Relaxed structures: Fm-3m BaO(100) on P212121 BaSiO3(001)

8 cells of BaO(100) on 5 of BaSiO3(001), with [001] along [010]; the film is strained by +3.5% and +1.1% in the plane and −1.2% along its normal. The learned potential PET-MAD placed the film on the substrate, for up to three pairs of terminations. DFT then relaxed up to 6 Å on each side of the interface, with the rest of the substrate held and the rest of the film rigid, and the same atoms of each slab alone.

The interface (86 Ba, 146 O and 30 Si atoms), relaxed in r2SCAN+rVV10:
262
Lattice="0 5.5765 0 -22.8471 0 0 0 0 50.4" pbc="T T F"
O -19.374 2.272 7.549
O -14.805 2.272 7.549
O -10.235 2.272 7.549
O -5.666 2.272 7.549
O -1.097 2.272 7.549
Ba -21.589 3.793 7.839
Ba -17.02 3.793 7.839
Ba -12.45 3.793 7.839
Ba -7.881 3.793 7.839
Ba -3.311 3.793 7.839
O -19.38 5.154 8.336
O -14.811 5.154 8.336
O -10.241 5.154 8.336
O -5.672 5.154 8.336
O -1.102 5.154 8.336
Si -19.076 1.128 8.605
Si -14.507 1.128 8.605
Si -9.937 1.128 8.605
Si -5.368 1.128 8.605
Si -0.798 1.128 8.605
O -22.007 1.173 8.986
O -17.437 1.173 8.986
O -12.868 1.173 8.986
O -8.299 1.173 8.986
O -3.729 1.173 8.986
O -19.721 1.515 10.115
O -15.151 1.515 10.115
O -10.582 1.515 10.115
O -6.013 1.515 10.115
O -1.443 1.515 10.115
Si -21.345 1.656 10.434
Si -16.775 1.656 10.434
Si -12.206 1.656 10.434
Si -7.636 1.656 10.434
Si -3.067 1.656 10.434
O -21.642 3.227 10.623
O -17.072 3.227 10.623
O -12.503 3.227 10.623
O -7.934 3.227 10.623
O -3.364 3.227 10.623
Ba -19.302 4.535 11.289
Ba -14.733 4.535 11.289
Ba -10.164 4.535 11.289
Ba -5.594 4.535 11.289
Ba -1.025 4.535 11.289
O -21.688 0.664 11.638
O -17.119 0.664 11.638
O -12.549 0.664 11.638
O -7.98 0.664 11.638
O -3.41 0.664 11.638
O -19.436 3.43 13.673
O -14.866 3.43 13.673
O -10.297 3.43 13.673
O -5.727 3.43 13.673
O -1.158 3.43 13.673
Ba -21.793 1.756 13.996
Ba -17.224 1.756 13.996
Ba -12.654 1.756 13.996
Ba -8.085 1.756 13.996
Ba -3.515 1.756 13.996
O -19.449 0.448 14.583
O -14.879 0.448 14.583
O -10.31 0.448 14.583
O -5.74 0.448 14.583
O -1.171 0.448 14.583
Si -19.749 4.471 14.846
Si -15.179 4.471 14.846
Si -10.61 4.471 14.846
Si -6.04 4.471 14.846
Si -1.471 4.471 14.846
O -21.371 4.358 15.215
O -16.802 4.358 15.215
O -12.232 4.358 15.215
O -7.663 4.358 15.215
O -3.093 4.358 15.215
O -19.086 4.007 16.305
O -14.517 4.007 16.305
O -9.948 4.007 16.305
O -5.378 4.007 16.305
O -0.809 4.007 16.305
Si -22.034 3.893 16.673
Si -17.464 3.893 16.673
Si -12.895 3.893 16.673
Si -8.325 3.893 16.673
Si -3.756 3.893 16.673
O -21.733 2.341 16.937
O -17.164 2.341 16.937
O -12.595 2.341 16.937
O -8.025 2.341 16.937
O -3.456 2.341 16.937
Ba -19.508 1.032 17.524
Ba -14.939 1.032 17.524
Ba -10.37 1.032 17.524
Ba -5.8 1.032 17.524
Ba -1.231 1.032 17.524
O -21.72 4.935 17.847
O -17.151 4.935 17.847
O -12.582 4.935 17.847
O -8.012 4.935 17.847
O -3.443 4.935 17.847
O -19.358 2.379 19.825
O -14.786 2.045 19.923
O -10.241 2.102 19.915
O -1.344 2.05 19.908
O -5.633 2.153 19.933
Ba -12.426 3.734 20.177
Ba -7.895 3.799 20.235
Ba -3.372 3.817 20.228
Ba -21.499 3.933 20.214
Ba -17.029 3.89 20.179
O -19.31 5.331 20.344
O -14.742 4.994 20.749
O -10.201 5.085 20.805
O -5.708 5.143 20.835
Si -19.039 1.224 20.884
O -1.073 5.082 20.957
Si -14.459 0.962 21.052
Si -9.908 1.059 21.078
Si -5.378 1.109 21.116
Si -0.888 1.098 21.102
O -22.12 1.43 21.34
O -12.847 1.103 21.418
O -17.461 1.444 21.353
O -3.769 1.143 21.543
O -8.299 1.22 21.453
O -19.783 1.525 22.34
O -15.184 1.335 22.513
O -10.582 1.458 22.557
O -1.491 1.547 22.596
O -6.045 1.587 22.575
Si -21.333 1.129 22.781
Si -16.806 1.054 22.839
Si -12.216 1.569 22.884
Si -7.682 1.69 22.942
Si -3.113 1.632 22.998
O -12.479 3.143 23.059
O -21.41 5.136 23.073
O -17.109 5.082 23.092
O -7.987 3.246 23.159
O -3.421 3.195 23.214
Ba -0.889 4.141 23.581
Ba -14.83 3.888 23.664
Ba -10.239 4.579 23.745
Ba -5.59 4.634 23.73
O -21.733 2.2 23.9
Ba -19.292 3.596 23.894
O -17.126 2.137 23.969
O -12.572 0.551 24.054
O -7.982 0.593 24.06
O -3.418 0.62 24.188
Ba -4.774 2.353 26.404
Ba -22.243 2.517 26.532
O -19.441 2.947 26.468
O -13.982 2.975 26.505
O -5.273 4.905 26.457
O -10.724 5.056 26.509
Ba -13.417 5.444 26.526
Ba -10.687 2.386 26.566
Ba -16.537 2.59 26.604
O -22.605 5.151 26.599
Ba -7.92 5.249 26.601
Ba -2.285 5.348 26.593
O -2.215 2.668 26.7
Ba -19.236 5.569 26.687
O -8.264 2.585 26.832
O -16.736 5.344 26.769
O -4.966 2.379 29.081
O -10.904 2.447 29.168
O -22.121 2.489 29.242
Ba -7.77 2.494 29.241
Ba -13.598 2.59 29.195
Ba -5.041 5.239 29.198
Ba -22.214 5.319 29.204
Ba -10.695 5.269 29.25
O -19.402 5.435 29.194
O -13.527 5.415 29.2
O -16.547 2.53 29.284
Ba -2.172 2.532 29.271
Ba -19.335 2.634 29.267
O -7.881 5.33 29.293
O -2.293 5.35 29.257
Ba -16.358 5.351 29.261
Ba -22.187 2.537 31.961
O -19.331 2.537 31.961
Ba -16.476 2.537 31.961
O -13.62 2.537 31.961
Ba -10.764 2.537 31.961
O -7.908 2.537 31.961
Ba -5.052 2.537 31.961
O -2.196 2.537 31.961
O -22.187 5.325 31.961
Ba -19.331 5.325 31.961
O -16.476 5.325 31.961
Ba -13.62 5.325 31.961
O -10.764 5.325 31.961
Ba -7.908 5.325 31.961
O -5.052 5.325 31.961
Ba -2.196 5.325 31.961
O -22.187 2.537 34.686
Ba -19.331 2.537 34.686
O -16.476 2.537 34.686
Ba -13.62 2.537 34.686
O -10.764 2.537 34.686
Ba -7.908 2.537 34.686
O -5.052 2.537 34.686
Ba -2.196 2.537 34.686
Ba -22.187 5.325 34.686
O -19.331 5.325 34.686
Ba -16.476 5.325 34.686
O -13.62 5.325 34.686
Ba -10.764 5.325 34.686
O -7.908 5.325 34.686
Ba -5.052 5.325 34.686
O -2.196 5.325 34.686
Ba -22.187 2.537 37.411
O -19.331 2.537 37.411
Ba -16.476 2.537 37.411
O -13.62 2.537 37.411
Ba -10.764 2.537 37.411
O -7.908 2.537 37.411
Ba -5.052 2.537 37.411
O -2.196 2.537 37.411
O -22.187 5.325 37.411
Ba -19.331 5.325 37.411
O -16.476 5.325 37.411
Ba -13.62 5.325 37.411
O -10.764 5.325 37.411
Ba -7.908 5.325 37.411
O -5.052 5.325 37.411
Ba -2.196 5.325 37.411
O -22.208 2.533 40.209
Ba -19.327 2.539 40.152
O -16.496 2.533 40.209
Ba -13.615 2.539 40.152
O -10.784 2.533 40.209
Ba -7.903 2.539 40.152
O -5.072 2.533 40.209
Ba -2.191 2.539 40.152
Ba -22.183 5.328 40.152
O -19.352 5.322 40.209
Ba -16.471 5.328 40.152
O -13.64 5.322 40.209
Ba -10.759 5.328 40.152
O -7.928 5.322 40.209
Ba -5.047 5.328 40.152
O -2.217 5.322 40.209
O -19.339 2.518 42.713
O -13.627 2.518 42.713
O -7.915 2.518 42.713
O -2.204 2.518 42.713
O -22.195 5.307 42.713
O -16.483 5.307 42.713
O -10.771 5.307 42.713
O -5.06 5.307 42.713
Ba -22.19 2.533 42.831
Ba -16.479 2.533 42.831
Ba -10.767 2.533 42.831
Ba -5.055 2.533 42.831
Ba -19.334 5.322 42.831
Ba -13.623 5.322 42.831
Ba -7.911 5.322 42.831
Ba -2.199 5.322 42.831

The strained slab of Fm-3m BaO(100) alone (56 Ba and 56 O atoms), relaxed in r2SCAN+rVV10:
112
Lattice="0 5.5765 0 -22.8471 0 0 0 0 30.24" pbc="T T F"
Ba -22.145 2.542 6.99
Ba -16.432 2.543 6.99
Ba -10.72 2.543 6.99
Ba -5.009 2.543 6.991
Ba -19.288 5.331 6.991
Ba -13.576 5.331 6.991
Ba -7.865 5.331 6.991
Ba -2.154 5.331 6.991
O -19.493 2.507 7.11
O -13.78 2.509 7.11
O -8.07 2.509 7.111
O -2.358 2.507 7.11
O -22.349 5.298 7.11
O -16.637 5.297 7.111
O -10.924 5.3 7.11
O -5.214 5.297 7.11
O -22.191 2.541 9.597
O -16.478 2.542 9.598
O -10.767 2.541 9.598
O -5.055 2.54 9.597
O -19.335 5.329 9.598
O -13.622 5.329 9.598
O -7.911 5.329 9.598
O -2.199 5.329 9.598
Ba -19.295 2.543 9.664
Ba -13.583 2.545 9.664
Ba -7.872 2.544 9.664
Ba -2.159 2.544 9.664
Ba -22.152 5.332 9.664
Ba -16.438 5.331 9.664
Ba -10.728 5.332 9.665
Ba -5.016 5.333 9.664
Ba -22.175 2.544 12.399
O -19.319 2.544 12.399
Ba -16.463 2.544 12.399
O -13.608 2.544 12.399
Ba -10.752 2.544 12.399
O -7.896 2.544 12.399
Ba -5.04 2.544 12.399
O -2.184 2.544 12.399
O -22.175 5.333 12.399
Ba -19.319 5.333 12.399
O -16.463 5.333 12.399
Ba -13.608 5.333 12.399
O -10.752 5.333 12.399
Ba -7.896 5.333 12.399
O -5.04 5.333 12.399
Ba -2.184 5.333 12.399
O -22.175 2.544 15.124
Ba -19.319 2.544 15.124
O -16.463 2.544 15.124
Ba -13.608 2.544 15.124
O -10.752 2.544 15.124
Ba -7.896 2.544 15.124
O -5.04 2.544 15.124
Ba -2.184 2.544 15.124
Ba -22.175 5.333 15.124
O -19.319 5.333 15.124
Ba -16.463 5.333 15.124
O -13.608 5.333 15.124
Ba -10.752 5.333 15.124
O -7.896 5.333 15.124
Ba -5.04 5.333 15.124
O -2.184 5.333 15.124
Ba -22.175 2.544 17.849
O -19.319 2.544 17.849
Ba -16.463 2.544 17.849
O -13.608 2.544 17.849
Ba -10.752 2.544 17.849
O -7.896 2.544 17.849
Ba -5.04 2.544 17.849
O -2.184 2.544 17.849
O -22.175 5.333 17.849
Ba -19.319 5.333 17.849
O -16.463 5.333 17.849
Ba -13.608 5.333 17.849
O -10.752 5.333 17.849
Ba -7.896 5.333 17.849
O -5.04 5.333 17.849
Ba -2.184 5.333 17.849
O -22.196 2.541 20.647
Ba -19.315 2.547 20.591
O -16.484 2.541 20.647
Ba -13.603 2.547 20.591
O -10.772 2.541 20.647
Ba -7.891 2.547 20.591
O -5.06 2.541 20.647
Ba -2.179 2.547 20.591
Ba -22.171 5.335 20.591
O -19.34 5.329 20.647
Ba -16.459 5.335 20.591
O -13.628 5.329 20.647
Ba -10.747 5.335 20.591
O -7.916 5.329 20.647
Ba -5.035 5.335 20.591
O -2.204 5.329 20.647
O -19.327 2.526 23.151
O -13.615 2.526 23.151
O -7.903 2.526 23.151
O -2.192 2.526 23.151
O -22.183 5.315 23.151
O -16.471 5.315 23.151
O -10.759 5.315 23.151
O -5.048 5.315 23.151
Ba -22.178 2.541 23.269
Ba -16.466 2.541 23.269
Ba -10.755 2.541 23.269
Ba -5.043 2.541 23.269
Ba -19.322 5.33 23.269
Ba -13.611 5.33 23.269
Ba -7.899 5.33 23.269
Ba -2.187 5.33 23.269
